Relaxed point defects in AsAgLi2Te2Ba2 (P63mc)

Each is one defect in a periodic cell, named by the atoms that it adds and removes. Nearby atoms may have rearranged, and its site needn't be the most stable one. Unless it was free, the lattice is the bulk crystal's, which may come from another functional.

One Te vacancy (Ag14As14Ba28Li28Te27, net moment 0.7 μB), relaxed in r2SCAN+rVV10:
111
Lattice="-9.3189 -8.0704 0 2.3297 -12.1056 0 -4.6594 0 24.8719" pbc="T T T"
As -4.658 -13.449 0.003
As 0.001 -13.448 0
As -6.99 -9.416 0.003
As -2.331 -9.413 0.003
As -4.661 -5.379 -0.001
As 0 -5.38 0
Ag -6.988 -14.795 0.237
Ag -2.328 -14.794 0.24
Ag -4.66 -10.759 0.241
Ag 0 -10.758 0.237
Ag -6.99 -6.725 0.237
Ag -2.331 -6.723 0.24
Ag 0 -2.691 0.24
Li -4.659 -16.142 1.134
Li -6.988 -12.113 1.141
Li -2.325 -12.103 1.141
Li -9.32 -8.072 1.134
Li -4.666 -8.07 1.141
Li 0 -8.071 1.135
Li -2.33 -4.037 1.137
Li -6.989 -17.489 2.727
Li -4.652 -13.45 2.74
Li -0.001 -13.461 2.738
Li -6.99 -9.427 2.74
Li -2.337 -9.414 2.74
Li -4.653 -5.381 2.739
Li -0.005 -5.38 2.739
Te -4.659 -16.145 3.808
Te -6.981 -12.128 3.816
Te -2.32 -12.096 3.816
Te -9.318 -8.078 3.808
Te -4.678 -8.075 3.816
Te -0.002 -8.076 3.808
Te -2.33 -4.041 3.804
Ba -6.99 -14.796 5.914
Ba -0.003 -10.767 5.913
Ba -6.985 -6.73 5.913
Ba -2.321 -14.791 5.955
Ba -9.317 -10.776 5.956
Ba -4.659 -10.764 5.973
Ba -2.341 -6.725 5.955
Te -9.298 -13.502 8.084
Te -4.691 -13.497 8.085
Te -7.01 -9.37 8.084
Te -2.276 -9.425 8.084
Te -4.711 -5.379 8.083
Te -2.3 -1.307 8.083
Ba -6.992 -12.096 10.231
Ba -2.34 -12.118 10.231
Ba -4.647 -8.077 10.231
Ba -2.33 -4.038 10.218
Ba -9.324 -16.141 10.275
Ba -4.654 -16.142 10.275
Ba -9.32 -8.078 10.274
As -9.318 -18.834 12.406
As -6.991 -14.797 12.406
As -9.322 -10.75 12.403
As -4.66 -10.762 12.423
As -6.988 -6.725 12.406
As -2.318 -6.729 12.404
As -4.668 -2.7 12.404
Ag -6.989 -17.487 12.626
Ag -4.665 -13.452 12.648
Ag -9.315 -13.44 12.642
Ag -6.987 -9.412 12.648
Ag -2.327 -9.421 12.649
Ag -4.651 -5.39 12.643
Ag -2.341 -1.349 12.642
Li -9.317 -16.132 13.581
Li -6.983 -12.091 13.568
Li -2.344 -12.105 13.568
Li -9.326 -8.071 13.581
Li -4.652 -8.081 13.568
Li -6.984 -4.038 13.581
Li -2.33 -4.034 13.562
Li -9.321 -18.828 15.175
Li -6.988 -14.79 15.175
Li -9.321 -10.756 15.17
Li -4.659 -10.757 15.176
Li -6.988 -6.724 15.174
Li -2.328 -6.721 15.17
Li -4.659 -2.689 15.17
Te -9.318 -16.136 16.233
Te -6.991 -12.1 16.228
Te -2.328 -12.101 16.228
Te -9.319 -8.063 16.233
Te -4.659 -8.063 16.228
Te -6.99 -4.03 16.233
Te -2.33 -4.03 16.225
Ba -9.32 -13.446 18.381
Ba -4.66 -13.447 18.381
Ba -11.649 -9.414 18.381
Ba -6.989 -9.412 18.381
Ba -2.33 -9.413 18.381
Ba -9.319 -5.377 18.385
Ba -4.658 -5.377 18.381
Te -9.319 -18.828 20.527
Te -11.649 -14.792 20.527
Te -6.989 -14.79 20.527
Te -9.319 -10.757 20.527
Te -4.66 -10.757 20.527
Te -6.989 -6.722 20.527
Te -4.659 -2.687 20.527
Ba -9.318 -16.138 22.669
Ba -11.648 -12.103 22.672
Ba -6.989 -12.102 22.672
Ba -2.33 -12.104 22.67
Ba -9.319 -8.068 22.672
Ba -4.66 -8.067 22.67
Ba -6.989 -4.032 22.671
As -11.649 -17.484 24.868
